Relaxed structures from a DFT study of these cases:
- MoCl5 adsorbed on a full inhibitor layer of methanethiol (bound by MeSH → CH3S* + ½ H2; 8.1 per nm²) on bare W(110)
- the reaction [CH3S]* + MoCl5 → Cl* + [CH3S]MoCl4* at a full inhibitor layer of methanethiol (bound by MeSH → CH3S* + ½ H2; 8.1 per nm²) on bare W(110)
- MoCl5 adsorbed on a full inhibitor layer of methanethiol (bound by MeSH → CH3S* + ½ H2; 8.1 per nm²), less one molecule per cell, on bare W(110)
- the reaction MoCl5 → MoCl4* + Cl* at a full inhibitor layer of methanethiol (bound by MeSH → CH3S* + ½ H2; 8.1 per nm²), less one molecule per cell, on bare W(110)
- the reaction [CH3S]* + MoCl5 → Cl* + [CH3S]MoCl4 at a full inhibitor layer of methanethiol (bound by MeSH → CH3S* + ½ H2; 8.1 per nm²), less one molecule per cell, on bare W(110)

They can include metastable forms and reference structures, such as a clean host or a free molecule. Learned potentials proposed many of the starting structures, and made any amorphous part.

A slab (C11Cl5H33MoS11W84, net moment 2.8 μB), relaxed in r2SCAN+rVV10 with the first 42 atoms held:
145
Lattice="12.9382 0 0 -5.9863 11.47 0 0 0 27.5" pbc="T T F"
W 3.862 0.273 6
W 11.586 0.819 6
W 6.373 1.365 6
W 1.159 1.912 6
W 8.883 2.458 6
W 3.669 3.004 6
W -1.545 3.55 6
W 6.179 4.096 6
W 0.965 4.643 6
W 8.69 5.189 6
W 3.476 5.735 6
W -1.738 6.281 6
W 5.986 6.827 6
W 0.772 7.374 6
W 8.497 7.92 6
W 3.283 8.466 6
W -1.931 9.012 6
W 5.793 9.558 6
W 0.579 10.104 6
W -4.635 10.651 6
W 3.09 11.197 6
W 0 0 8.235
W 7.724 0.546 8.235
W 2.51 1.092 8.235
W 10.235 1.639 8.235
W 5.021 2.185 8.235
W -0.193 2.731 8.235
W 7.531 3.277 8.235
W 2.317 3.823 8.235
W 10.042 4.37 8.235
W 4.828 4.916 8.235
W -0.386 5.462 8.235
W 7.338 6.008 8.235
W 2.124 6.554 8.235
W -3.09 7.101 8.235
W 4.635 7.647 8.235
W -0.579 8.193 8.235
W 7.145 8.739 8.235
W 1.931 9.285 8.235
W -3.283 9.832 8.235
W 4.441 10.378 8.235
W -0.772 10.924 8.235
W 11.581 0.815 10.446
W 6.378 1.351 10.43
W 0.984 4.627 10.44
W -1.727 6.269 10.437
W 8.488 7.934 10.422
W 5.774 9.589 10.418
W -4.616 10.65 10.441
W 3.864 0.257 10.497
W 1.158 1.919 10.454
W 8.898 2.462 10.474
W 3.67 3.021 10.472
W -1.559 3.55 10.471
W 6.189 4.092 10.52
W 8.693 5.199 10.528
W 3.474 5.716 10.501
W 5.969 6.802 10.497
W 0.776 7.393 10.468
W 3.286 8.479 10.493
W -1.935 9.011 10.511
W 0.568 10.091 10.483
W 3.101 11.165 10.464
W 7.722 0.565 12.529
W 7.092 8.799 12.537
W 12.901 0.02 12.611
W 2.468 1.014 12.607
W 4.992 2.189 12.635
W -0.199 2.698 12.64
W -0.342 5.471 12.564
W 2.124 6.508 12.628
W 4.682 7.734 12.607
W 10.196 1.668 12.662
W 7.464 3.301 12.696
W 7.395 6.15 12.698
W -2.988 7.061 12.715
W -0.545 8.173 12.688
W -3.337 9.735 12.731
W 2.214 3.739 12.775
W 10.066 4.31 12.781
W 1.92 9.298 12.809
W 4.439 10.434 12.788
W -0.838 10.982 12.767
W 4.807 4.921 12.92
S 8.421 7.973 14.319
S 6.321 1.066 14.351
S -1.805 5.846 14.4
S 3.732 6.472 14.405
S 6.689 4.759 14.463
S -2.613 11.175 14.494
Cl 3.917 3.304 14.607
S 11.765 0.09 14.694
S 9.525 2.813 14.723
S 0.727 3.534 14.759
S 0.273 9.049 14.776
S 3.387 9.513 14.777
H 8.783 0.286 15.54
H 1.4 1.298 15.456
H 0.878 6.802 15.541
H 5.827 9.361 15.762
H 7.397 10.208 15.829
C 6.323 10.314 15.946
C 1.2 2.236 15.969
H -1.393 3.332 16.025
C 0.859 7.795 15.991
C 2.936 10.785 16.011
C 8.328 7.662 16.128
C 6.141 1.046 16.173
C 10.601 2.833 16.223
C -1.836 5.993 16.228
C 3.809 6.308 16.218
C 6.813 4.606 16.282
H 8.551 6.613 16.278
H 1.857 8.08 16.315
C -2.713 10.725 16.282
H 5.248 1.612 16.427
H 7.314 7.894 16.447
H -2.035 9.886 16.444
H 6.055 0.006 16.481
H 10.779 1.794 16.492
H 2.071 2.582 16.524
H 7.818 4.235 16.485
H 4.539 5.545 16.459
H -1.852 7.053 16.468
H -3.739 10.464 16.528
H 2.023 10.453 16.503
H 7.028 1.512 16.598
H 6.069 3.882 16.616
H -2.716 5.487 16.614
H -0.928 5.523 16.601
H 2.827 5.998 16.571
H 4.088 7.273 16.638
H -3.889 8.289 16.643
H 0.365 2.124 16.661
H 3.741 10.83 16.745
H 6.635 5.563 16.766
H 0.187 7.819 16.848
H 3.575 0.121 16.87
H 6.087 10.689 16.944
H 10.055 3.331 17.023
Cl 4.13 2.927 18.3
Cl 1.058 5.05 18.319
Cl 4.835 6.039 19.382
Mo 3.012 4.587 19.502
Cl 1.904 4.012 21.417

A slab (C11Cl5H33MoS11W84, net moment 2.9 μB), relaxed in r2SCAN+rVV10 with the first 42 atoms held:
145
Lattice="12.9382 0 0 -5.9863 11.47 0 0 0 27.5" pbc="T T F"
W 3.862 0.273 6
W 11.586 0.819 6
W 6.373 1.365 6
W 1.159 1.912 6
W 8.883 2.458 6
W 3.669 3.004 6
W -1.545 3.55 6
W 6.179 4.096 6
W 0.965 4.643 6
W 8.69 5.189 6
W 3.476 5.735 6
W -1.738 6.281 6
W 5.986 6.827 6
W 0.772 7.374 6
W 8.497 7.92 6
W 3.283 8.466 6
W -1.931 9.012 6
W 5.793 9.558 6
W 0.579 10.104 6
W -4.635 10.651 6
W 3.09 11.197 6
W 0 0 8.235
W 7.724 0.546 8.235
W 2.51 1.092 8.235
W 10.235 1.639 8.235
W 5.021 2.185 8.235
W -0.193 2.731 8.235
W 7.531 3.277 8.235
W 2.317 3.823 8.235
W 10.042 4.37 8.235
W 4.828 4.916 8.235
W -0.386 5.462 8.235
W 7.338 6.008 8.235
W 2.124 6.554 8.235
W -3.09 7.101 8.235
W 4.635 7.647 8.235
W -0.579 8.193 8.235
W 7.145 8.739 8.235
W 1.931 9.285 8.235
W -3.283 9.832 8.235
W 4.441 10.378 8.235
W -0.772 10.924 8.235
W 11.581 0.814 10.445
W 6.378 1.351 10.432
W 0.984 4.626 10.439
W -1.725 6.268 10.437
W 8.488 7.934 10.423
W 5.775 9.59 10.418
W -4.617 10.65 10.442
W 3.864 0.257 10.497
W 1.158 1.918 10.453
W 8.899 2.462 10.473
W 3.67 3.021 10.471
W -1.559 3.55 10.47
W 6.189 4.093 10.52
W 8.693 5.199 10.528
W 3.473 5.717 10.502
W 5.969 6.801 10.497
W 0.779 7.391 10.472
W 3.286 8.481 10.489
W -1.935 9.01 10.513
W 0.567 10.091 10.483
W 3.1 11.165 10.464
W 7.721 0.566 12.529
W 7.089 8.796 12.537
W 12.9 0.019 12.614
W 2.466 1.014 12.605
W 4.989 2.193 12.636
W -0.199 2.693 12.638
W -0.341 5.469 12.563
W 2.123 6.509 12.631
W 4.673 7.733 12.602
W 10.195 1.668 12.66
W 7.466 3.302 12.695
W 7.396 6.15 12.699
W -2.988 7.057 12.715
W -0.547 8.171 12.69
W -3.34 9.732 12.734
W 2.214 3.741 12.775
W 10.069 4.31 12.78
W 1.918 9.3 12.806
W 4.436 10.432 12.786
W -0.841 10.985 12.771
W 4.808 4.928 12.922
S 8.432 7.98 14.319
S 6.315 1.064 14.351
S -1.798 5.846 14.401
S 3.756 6.486 14.415
S 6.686 4.756 14.465
S -2.618 11.175 14.493
Cl 3.91 3.313 14.605
S 11.765 0.073 14.697
S 9.523 2.811 14.719
S 0.722 3.528 14.753
S 0.264 9.064 14.769
S 3.38 9.515 14.776
H 8.789 0.295 15.526
H 1.43 1.303 15.451
H 0.942 6.839 15.561
H 5.94 9.292 15.624
C 6.307 10.272 15.929
H 7.393 10.285 15.936
C 1.203 2.235 15.965
H -1.393 3.309 16.023
C 0.854 7.832 16.002
C 2.924 10.794 16.002
C 8.382 7.656 16.129
C 6.133 1.046 16.172
C 10.595 2.822 16.221
C -1.812 5.971 16.231
C 4.112 6.473 16.199
C 6.777 4.561 16.281
H 8.529 6.59 16.258
H 5.081 6.947 16.339
C -2.699 10.731 16.283
H 5.242 1.613 16.429
H 1.821 8.17 16.366
H -1.982 9.926 16.449
H 6.047 0.007 16.483
H 10.758 1.781 16.493
H 2.057 2.598 16.536
H 7.757 4.13 16.486
H 4.112 5.438 16.535
H -1.814 7.027 16.484
H 7.406 7.962 16.496
H -3.71 10.417 16.529
H 1.998 10.475 16.478
H 7.021 1.512 16.597
H 0.358 2.1 16.64
H 5.987 3.877 16.593
H -2.694 5.472 16.62
H -0.904 5.489 16.59
H -3.767 8.22 16.618
H 3.341 7.026 16.724
H 6.643 5.515 16.782
H 0.152 7.827 16.834
H 3.714 10.831 16.751
H 3.546 0.143 16.865
H 5.925 10.541 16.915
H 10.053 3.329 17.019
Cl 1.398 5.181 18.088
Cl 4.133 2.887 18.314
Cl 4.95 6.033 19.342
Mo 3.11 4.647 19.548
Cl 1.891 4.853 21.487

A slab (C10ClH30S10W84), relaxed in r2SCAN+rVV10 with the first 42 atoms held:
135
Lattice="12.9382 0 0 -5.9863 11.47 0 0 0 27.5" pbc="T T F"
W 3.862 0.273 6
W 11.586 0.819 6
W 6.373 1.365 6
W 1.159 1.912 6
W 8.883 2.458 6
W 3.669 3.004 6
W -1.545 3.55 6
W 6.179 4.096 6
W 0.965 4.643 6
W 8.69 5.189 6
W 3.476 5.735 6
W -1.738 6.281 6
W 5.986 6.827 6
W 0.772 7.374 6
W 8.497 7.92 6
W 3.283 8.466 6
W -1.931 9.012 6
W 5.793 9.558 6
W 0.579 10.104 6
W -4.635 10.651 6
W 3.09 11.197 6
W 0 0 8.235
W 7.724 0.546 8.235
W 2.51 1.092 8.235
W 10.235 1.639 8.235
W 5.021 2.185 8.235
W -0.193 2.731 8.235
W 7.531 3.277 8.235
W 2.317 3.823 8.235
W 10.042 4.37 8.235
W 4.828 4.916 8.235
W -0.386 5.462 8.235
W 7.338 6.008 8.235
W 2.124 6.554 8.235
W -3.09 7.101 8.235
W 4.635 7.647 8.235
W -0.579 8.193 8.235
W 7.145 8.739 8.235
W 1.931 9.285 8.235
W -3.283 9.832 8.235
W 4.441 10.378 8.235
W -0.772 10.924 8.235
W 6.383 1.373 10.444
W 0.987 4.622 10.443
W -1.718 6.285 10.435
W 8.486 7.933 10.428
W 5.758 9.554 10.417
W 3.106 11.193 10.443
W 3.856 0.261 10.505
W 11.592 0.814 10.451
W 1.164 1.915 10.457
W 8.89 2.473 10.499
W 3.664 3.031 10.456
W -1.562 3.536 10.477
W 6.21 4.104 10.494
W 3.476 5.739 10.477
W 5.976 6.804 10.503
W 0.766 7.399 10.462
W 3.283 8.459 10.454
W -1.935 9.017 10.524
W 0.573 10.092 10.476
W -4.627 10.656 10.461
W 8.691 5.173 10.564
W 7.681 0.489 12.545
W 4.984 2.219 12.55
W -0.322 5.467 12.535
W 7.081 8.782 12.508
W 12.919 0.014 12.61
W -0.175 2.706 12.629
W 2.154 6.57 12.593
W 4.368 10.334 12.605
W 2.499 1.079 12.667
W 10.138 4.402 12.743
W 7.398 6.127 12.715
W -2.995 7.101 12.7
W 1.906 9.302 12.705
W -3.349 9.762 12.746
W -0.817 10.973 12.747
W 10.254 1.633 12.761
W 2.277 3.762 12.787
W 4.847 4.916 12.762
W 4.639 7.717 12.755
W -0.518 8.18 12.755
W 7.47 3.176 12.989
S 8.416 8.056 14.311
S 11.247 0.129 14.448
S 6.384 1.354 14.355
S 3.151 5.342 14.394
S -1.696 6.029 14.385
S 9.409 3.01 14.521
S 6.539 4.809 14.465
S -2.534 11.191 14.475
S 0.714 3.33 14.796
S 0.633 9.041 14.812
Cl 4.94 7.927 15.215
H 1.018 0.996 15.464
H 0.957 6.741 15.576
C 1.17 1.962 15.943
C 1.249 7.722 15.947
H 2.335 7.801 15.989
C 8.242 8.124 16.145
C 4.628 11.2 16.137
H 3.547 11.34 16.109
C 6.523 1.148 16.198
H 2.215 2.077 16.235
H 11.101 3.129 16.192
C 3.2 4.994 16.192
C -1.804 6.261 16.213
C 10.012 3.093 16.253
H 3.722 4.046 16.317
C 6.538 4.881 16.287
H 7.582 8.965 16.348
H 4.861 10.156 16.335
C -2.582 10.714 16.259
H 6.544 0.075 16.389
H -1.483 7.281 16.425
H -2.032 9.778 16.358
H 7.448 1.625 16.52
H 2.172 4.915 16.54
H -2.833 6.103 16.528
H 7.77 7.202 16.469
H 7.576 4.882 16.618
H 6.026 5.796 16.583
H -3.718 8.258 16.598
H -3.618 10.615 16.573
H 5.659 1.62 16.667
H 6.024 4 16.668
H 9.621 3.988 16.73
H -1.128 5.54 16.672
H 3.725 5.818 16.672
H 3.896 0.032 16.827
H 0.529 2.054 16.825
H 9.68 2.203 16.784
H 11.094 0.394 16.856
H 0.819 7.904 16.935
